Relaxed point defects in Pt17Zn2Mg30 (P-4m2)

Each is one defect in a periodic cell, named by the atoms that it adds and removes. Nearby atoms may have rearranged, and its site needn't be the most stable one. Unless it was free, the lattice is the bulk crystal's, which may come from another functional.

One Pt vacancy (Mg60Pt33Zn4), relaxed in r2SCAN:
97
Lattice="8.4713 8.4713 0 -8.4713 8.4713 0 0 0 12.0173" pbc="T T T"
Mg -1.664 1.664 0
Mg 1.664 1.664 0
Mg -1.799 6.673 0
Mg 1.799 6.673 0
Mg -6.808 6.808 0
Mg 6.808 6.808 0
Pt 0 8.471 0
Mg -1.799 10.27 0
Mg 1.799 10.27 0
Mg 0 4.214 0.578
Mg 0 12.729 0.578
Pt -2.625 4.24 1.138
Pt 2.625 4.24 1.138
Pt -2.625 12.702 1.138
Pt 2.625 12.702 1.138
Mg -4.266 6.371 1.519
Mg 4.266 6.371 1.519
Mg -4.266 10.572 1.519
Mg 4.266 10.572 1.519
Pt -5.918 8.471 1.864
Pt -2.619 8.471 1.886
Pt 2.619 8.471 1.886
Pt 5.918 8.471 1.864
Zn 0 0 2.452
Zn 0 8.471 2.54
Mg -1.651 2.53 2.987
Mg 1.651 2.53 2.987
Mg -1.681 5.942 2.996
Mg 1.681 5.942 2.996
Mg -1.681 11.001 2.996
Mg 1.681 11.001 2.996
Mg -1.651 14.413 2.987
Mg 1.651 14.413 2.987
Mg -4.236 4.236 3.595
Mg 4.236 4.236 3.595
Pt -4.232 6.857 4.153
Pt 4.232 6.857 4.153
Pt -4.232 10.086 4.153
Pt 4.232 10.086 4.153
Mg -6.375 8.471 4.492
Mg -2.104 8.471 4.505
Mg 2.104 8.471 4.505
Mg 6.375 8.471 4.492
Pt 0 1.623 4.888
Pt 0 6.857 4.86
Pt 0 10.086 4.86
Pt 0 15.32 4.888
Mg 0 4.238 5.416
Mg 0 12.704 5.416
Mg -2.535 2.535 6.009
Mg 2.535 2.535 6.009
Mg -5.936 5.936 6.009
Mg -2.534 5.937 6.009
Mg 2.534 5.937 6.009
Mg 5.936 5.936 6.009
Mg -2.534 11.006 6.009
Mg 2.534 11.006 6.009
Mg -4.233 8.471 6.601
Mg 4.233 8.471 6.601
Pt -6.849 8.471 7.13
Pt 6.849 8.471 7.13
Pt -1.614 8.471 7.158
Pt 1.614 8.471 7.158
Mg 0 2.096 7.525
Mg 0 6.367 7.512
Mg 0 10.576 7.512
Mg 0 14.846 7.525
Pt -1.615 4.24 7.865
Pt 1.615 4.24 7.865
Pt -1.615 12.703 7.865
Pt 1.615 12.703 7.865
Mg -4.236 4.236 8.422
Mg 4.236 4.236 8.422
Mg -5.942 6.821 9.03
Mg -2.529 6.791 9.021
Mg 2.529 6.791 9.021
Mg 5.942 6.821 9.03
Mg -5.942 10.122 9.03
Mg 5.942 10.122 9.03
Mg -2.529 10.152 9.021
Mg 2.529 10.152 9.021
Zn 0 8.471 9.477
Zn 0 0 9.565
Pt 0 5.852 10.131
Pt 0 11.09 10.131
Pt 0 2.553 10.153
Pt 0 14.39 10.153
Mg -2.1 4.205 10.499
Mg 2.1 4.205 10.499
Mg -2.1 12.738 10.499
Mg 2.1 12.738 10.499
Pt -4.231 5.846 10.879
Pt 4.231 5.846 10.879
Pt -4.231 11.097 10.879
Pt 4.231 11.097 10.879
Mg -4.258 8.471 11.439
Mg 4.258 8.471 11.439
